Relaxed structures: Cmcm Nb2B3(010) on P63mc CdS(10-10)

8 cells of Nb2B3(010) on 3 of CdS(10-10), with [100] along [0001]; the film is strained by +2.4% and −0.4% in the plane and −0.4% along its normal. The learned potential PET-MAD placed the film on the substrate, for up to three pairs of terminations. DFT then relaxed up to 6 Å on each side of the interface, with the rest of the substrate held and the rest of the film rigid, and the same atoms of each slab alone.

The interface (96 B, 36 Cd, 64 Nb and 36 S atoms), relaxed in r2SCAN+rVV10:
232
Lattice="0 6.7608 0 -12.4477 0 0 0 0 53.76" pbc="T T F"
S -10.373 4.019 7.39
S -6.224 4.019 7.39
S -2.075 4.019 7.39
Cd -10.37 6.305 8.141
Cd -6.221 6.305 8.141
Cd -2.071 6.305 8.141
Cd -8.298 3.365 8.63
Cd -4.149 3.365 8.63
Cd 0 3.365 8.63
S -12.446 0.775 8.778
S -8.297 0.775 8.778
S -4.147 0.775 8.778
S -8.298 4.176 11.095
S -4.149 4.176 11.095
S 0 4.176 11.095
Cd -8.298 6.713 11.198
Cd -4.149 6.713 11.198
Cd 0 6.713 11.198
S -10.373 0.842 12.322
S -6.224 0.842 12.322
S -2.075 0.842 12.322
Cd -10.373 3.383 12.322
Cd -6.224 3.383 12.322
Cd -2.075 3.383 12.322
Cd -10.373 0.003 14.717
Cd -6.224 0.003 14.717
Cd -2.075 0.003 14.717
S -10.373 4.223 14.717
S -6.224 4.223 14.717
S -2.075 4.223 14.717
S -8.299 0.842 15.915
S -4.149 0.842 15.915
S 0 0.842 15.915
Cd -8.299 3.383 15.915
Cd -4.149 3.383 15.915
Cd 0 3.383 15.915
Cd -8.299 0.003 18.311
Cd -4.149 0.003 18.311
Cd 0 0.003 18.311
S -8.299 4.223 18.311
S -4.149 4.223 18.311
S 0 4.223 18.311
S -10.373 0.842 19.508
S -6.224 0.842 19.508
S -2.075 0.842 19.508
Cd -10.373 3.383 19.508
Cd -6.224 3.383 19.508
Cd -2.075 3.383 19.508
Cd -10.373 0.003 21.904
Cd -6.224 0.003 21.904
Cd -2.075 0.003 21.904
S -10.373 4.223 21.904
S -6.224 4.223 21.904
S -2.075 4.223 21.904
Cd -8.293 3.349 23.043
Cd -4.155 3.349 23.042
Cd 0 3.306 22.977
S 0 0.774 23.086
S -8.297 0.822 23.195
S -4.151 0.822 23.195
S -0.003 3.95 25.351
S -8.312 4.304 25.367
S -4.14 4.305 25.367
Cd -0.001 6.484 25.357
Cd -8.291 0.084 25.651
Cd -4.158 0.085 25.651
Cd -10.305 3.478 26.736
Cd -2.15 3.478 26.737
S -6.225 1.374 26.834
Cd -6.226 4.056 26.805
S -10.517 0.184 26.951
S -1.932 0.183 26.952
Nb -10.851 1.7 29
Nb -7.723 1.726 29.008
Nb -4.724 1.726 29.007
Nb -1.598 1.7 29
Nb -10.834 5.255 29.016
Nb -1.614 5.255 29.016
Nb -7.782 5.135 29.066
Nb -4.666 5.135 29.066
B 0 3.467 29.72
B -6.224 0.033 29.808
B -9.294 0.091 29.801
B -3.154 0.091 29.801
B 0 0.09 29.789
B -9.325 3.438 29.762
B -6.224 3.425 29.806
B -3.123 3.438 29.762
B -10.894 3.465 30.628
B -1.555 3.465 30.628
B -10.886 0.091 30.69
B -7.771 0.066 30.683
B -4.677 0.066 30.683
B -1.562 0.091 30.691
B -7.786 3.437 30.661
B -4.662 3.437 30.661
Nb -9.341 1.776 31.608
Nb -6.224 1.758 31.602
Nb -3.108 1.776 31.608
Nb 0 1.792 31.588
Nb -9.339 5.135 31.607
Nb -6.224 5.123 31.611
Nb -3.109 5.135 31.607
Nb 0 5.13 31.589
B -10.892 0.074 32.496
B -7.778 0.073 32.502
B -4.67 0.073 32.502
B -1.556 0.074 32.496
B -7.78 3.449 32.497
B -4.668 3.449 32.497
B -10.892 3.456 32.485
B -1.556 3.456 32.485
B -9.336 0.073 33.382
B -6.224 0.069 33.386
B -3.112 0.073 33.382
B 0 0.077 33.377
B -6.224 3.447 33.384
B -9.338 3.454 33.382
B -3.11 3.454 33.382
B 0 3.457 33.377
Nb -10.892 1.763 34.269
Nb -7.78 1.763 34.269
Nb -4.668 1.763 34.269
Nb -1.556 1.763 34.269
Nb -10.892 5.143 34.269
Nb -7.78 5.143 34.269
Nb -4.668 5.143 34.269
Nb -1.556 5.143 34.269
B -9.336 0.073 35.182
B -6.224 0.073 35.182
B -3.112 0.073 35.182
B 0 0.073 35.182
B -9.336 3.454 35.182
B -6.224 3.454 35.182
B -3.112 3.454 35.182
B 0 3.454 35.182
B -10.892 0.073 36.143
B -7.78 0.073 36.143
B -4.668 0.073 36.143
B -1.556 0.073 36.143
B -10.892 3.454 36.143
B -7.78 3.454 36.143
B -4.668 3.454 36.143
B -1.556 3.454 36.143
Nb -9.336 1.764 36.858
Nb -6.224 1.764 36.858
Nb -3.112 1.764 36.858
Nb 0 1.764 36.858
Nb -9.336 5.144 36.858
Nb -6.224 5.144 36.858
Nb -3.112 5.144 36.858
Nb 0 5.144 36.858
Nb -10.892 0.074 38.712
Nb -7.78 0.074 38.712
Nb -4.668 0.074 38.712
Nb -1.556 0.074 38.712
Nb -10.892 3.454 38.712
Nb -7.78 3.454 38.712
Nb -4.668 3.454 38.712
Nb -1.556 3.454 38.712
B -9.336 1.764 39.426
B -6.224 1.764 39.426
B -3.112 1.764 39.426
B 0 1.764 39.426
B -9.336 5.144 39.426
B -6.224 5.144 39.426
B -3.112 5.144 39.426
B 0 5.144 39.426
B -10.892 1.764 40.387
B -7.78 1.764 40.387
B -4.668 1.764 40.387
B -1.556 1.764 40.387
B -10.892 5.144 40.387
B -7.78 5.144 40.387
B -4.668 5.144 40.387
B -1.556 5.144 40.387
Nb -9.336 0.073 41.301
Nb -6.224 0.073 41.301
Nb -3.112 0.073 41.301
Nb 0 0.073 41.301
Nb -9.336 3.453 41.301
Nb -6.224 3.453 41.301
Nb -3.112 3.453 41.301
Nb 0 3.453 41.301
B -10.893 1.762 42.166
B -7.781 1.762 42.166
B -4.669 1.762 42.166
B -1.557 1.762 42.166
B -10.893 5.142 42.166
B -7.781 5.142 42.166
B -4.669 5.142 42.166
B -1.557 5.142 42.166
B -9.337 1.761 43.058
B -6.225 1.761 43.058
B -3.113 1.761 43.058
B -0.001 1.761 43.058
B -9.337 5.142 43.058
B -6.225 5.142 43.058
B -3.113 5.142 43.058
B -0.001 5.142 43.058
Nb -10.892 0.071 43.936
Nb -7.78 0.071 43.936
Nb -4.668 0.071 43.936
Nb -1.556 0.071 43.936
Nb -10.892 3.452 43.936
Nb -7.78 3.452 43.936
Nb -4.668 3.452 43.936
Nb -1.556 3.452 43.936
B -9.335 1.761 44.848
B -6.223 1.761 44.848
B -3.111 1.761 44.848
B 0.001 1.761 44.848
B -9.335 5.142 44.848
B -6.223 5.142 44.848
B -3.111 5.142 44.848
B 0.001 5.142 44.848
B -10.89 1.759 45.784
B -7.778 1.759 45.784
B -4.666 1.759 45.784
B -1.554 1.759 45.784
B -10.89 5.14 45.784
B -7.778 5.14 45.784
B -4.666 5.14 45.784
B -1.554 5.14 45.784
Nb -12.446 0.072 46.467
Nb -9.334 0.072 46.467
Nb -6.222 0.072 46.467
Nb -3.111 0.072 46.467
Nb -12.446 3.453 46.467
Nb -9.334 3.453 46.467
Nb -6.222 3.453 46.467
Nb -3.111 3.453 46.467

The strained slab of Cmcm Nb2B3(010) alone (96 B and 64 Nb atoms), relaxed in r2SCAN+rVV10:
160
Lattice="0 6.7608 0 -12.4477 0 0 0 0 30.72" pbc="T T F"
Nb -10.893 1.752 6.649
Nb -7.781 1.752 6.649
Nb -4.669 1.752 6.649
Nb -1.557 1.752 6.649
Nb -10.893 5.132 6.649
Nb -7.781 5.132 6.649
Nb -4.669 5.132 6.649
Nb -1.557 5.132 6.649
B -9.337 0.061 7.314
B -6.225 0.061 7.314
B -3.113 0.061 7.314
B -0.001 0.061 7.314
B -9.337 3.442 7.314
B -6.225 3.442 7.314
B -3.113 3.442 7.314
B -0.001 3.442 7.314
B -10.893 0.062 8.23
B -7.781 0.062 8.23
B -4.669 0.062 8.23
B -1.557 0.062 8.23
B -10.893 3.442 8.23
B -7.781 3.442 8.23
B -4.669 3.442 8.23
B -1.557 3.442 8.23
Nb -9.337 1.752 9.175
Nb -6.225 1.752 9.175
Nb -3.113 1.752 9.175
Nb -0.001 1.752 9.175
Nb -9.337 5.132 9.175
Nb -6.225 5.132 9.175
Nb -3.113 5.132 9.175
Nb -0.001 5.132 9.175
B -10.893 0.061 10.069
B -7.781 0.061 10.069
B -4.669 0.061 10.069
B -1.557 0.061 10.069
B -10.893 3.442 10.069
B -7.781 3.442 10.069
B -4.669 3.442 10.069
B -1.557 3.442 10.069
B -9.337 0.061 10.953
B -6.225 0.061 10.953
B -3.113 0.061 10.952
B -0.001 0.061 10.953
B -9.337 3.442 10.953
B -6.225 3.442 10.953
B -3.113 3.442 10.953
B -0.001 3.442 10.953
Nb -10.893 1.752 11.845
Nb -7.781 1.752 11.845
Nb -4.669 1.752 11.845
Nb -1.557 1.752 11.845
Nb -10.893 5.132 11.845
Nb -7.781 5.132 11.845
Nb -4.669 5.132 11.845
Nb -1.557 5.132 11.845
B -9.337 0.062 12.758
B -6.225 0.062 12.758
B -3.113 0.062 12.758
B -0.001 0.062 12.758
B -9.337 3.442 12.758
B -6.225 3.442 12.758
B -3.113 3.442 12.758
B -0.001 3.442 12.758
B -10.893 0.062 13.719
B -7.781 0.062 13.719
B -4.669 0.062 13.719
B -1.557 0.062 13.719
B -10.893 3.443 13.719
B -7.781 3.443 13.719
B -4.669 3.443 13.719
B -1.557 3.443 13.719
Nb -9.337 1.753 14.434
Nb -6.225 1.753 14.434
Nb -3.113 1.753 14.434
Nb -0.001 1.753 14.434
Nb -9.337 5.133 14.434
Nb -6.225 5.133 14.434
Nb -3.113 5.133 14.434
Nb -0.001 5.133 14.434
Nb -10.893 0.062 16.288
Nb -7.781 0.062 16.288
Nb -4.669 0.062 16.288
Nb -1.557 0.062 16.288
Nb -10.893 3.443 16.288
Nb -7.781 3.443 16.288
Nb -4.669 3.443 16.288
Nb -1.557 3.443 16.288
B -9.337 1.752 17.002
B -6.225 1.752 17.002
B -3.113 1.752 17.002
B -0.001 1.752 17.002
B -9.337 5.133 17.002
B -6.225 5.133 17.002
B -3.113 5.133 17.002
B -0.001 5.133 17.002
B -10.893 1.752 17.963
B -7.781 1.752 17.963
B -4.669 1.752 17.963
B -1.557 1.752 17.963
B -10.893 5.133 17.963
B -7.781 5.133 17.963
B -4.669 5.133 17.963
B -1.557 5.133 17.963
Nb -9.337 0.061 18.877
Nb -6.225 0.061 18.877
Nb -3.113 0.061 18.877
Nb -0.001 0.061 18.877
Nb -9.337 3.442 18.877
Nb -6.225 3.442 18.877
Nb -3.113 3.442 18.877
Nb -0.001 3.442 18.877
B -10.894 1.75 19.742
B -7.782 1.75 19.742
B -4.67 1.75 19.742
B -1.558 1.75 19.742
B -10.894 5.131 19.742
B -7.782 5.131 19.742
B -4.67 5.131 19.742
B -1.558 5.131 19.742
B -9.338 1.75 20.634
B -6.226 1.75 20.634
B -3.114 1.75 20.634
B -0.002 1.75 20.634
B -9.338 5.13 20.634
B -6.226 5.13 20.634
B -3.114 5.13 20.634
B -0.002 5.13 20.634
Nb -10.893 0.06 21.512
Nb -7.781 0.06 21.512
Nb -4.669 0.06 21.512
Nb -1.557 0.06 21.512
Nb -10.893 3.44 21.512
Nb -7.781 3.44 21.512
Nb -4.669 3.44 21.512
Nb -1.557 3.44 21.512
B -9.336 1.75 22.424
B -6.224 1.75 22.424
B -3.112 1.75 22.424
B 0 1.75 22.424
B -9.336 5.13 22.424
B -6.224 5.13 22.424
B -3.112 5.13 22.424
B 0 5.13 22.424
B -10.891 1.748 23.36
B -7.779 1.748 23.36
B -4.667 1.748 23.36
B -1.555 1.748 23.36
B -10.891 5.128 23.36
B -7.779 5.128 23.36
B -4.667 5.128 23.36
B -1.555 5.128 23.36
Nb -9.335 0.061 24.043
Nb -6.223 0.061 24.043
Nb -3.111 0.061 24.043
Nb 0.001 0.061 24.043
Nb -9.335 3.441 24.043
Nb -6.223 3.441 24.043
Nb -3.111 3.441 24.043
Nb 0.001 3.441 24.043
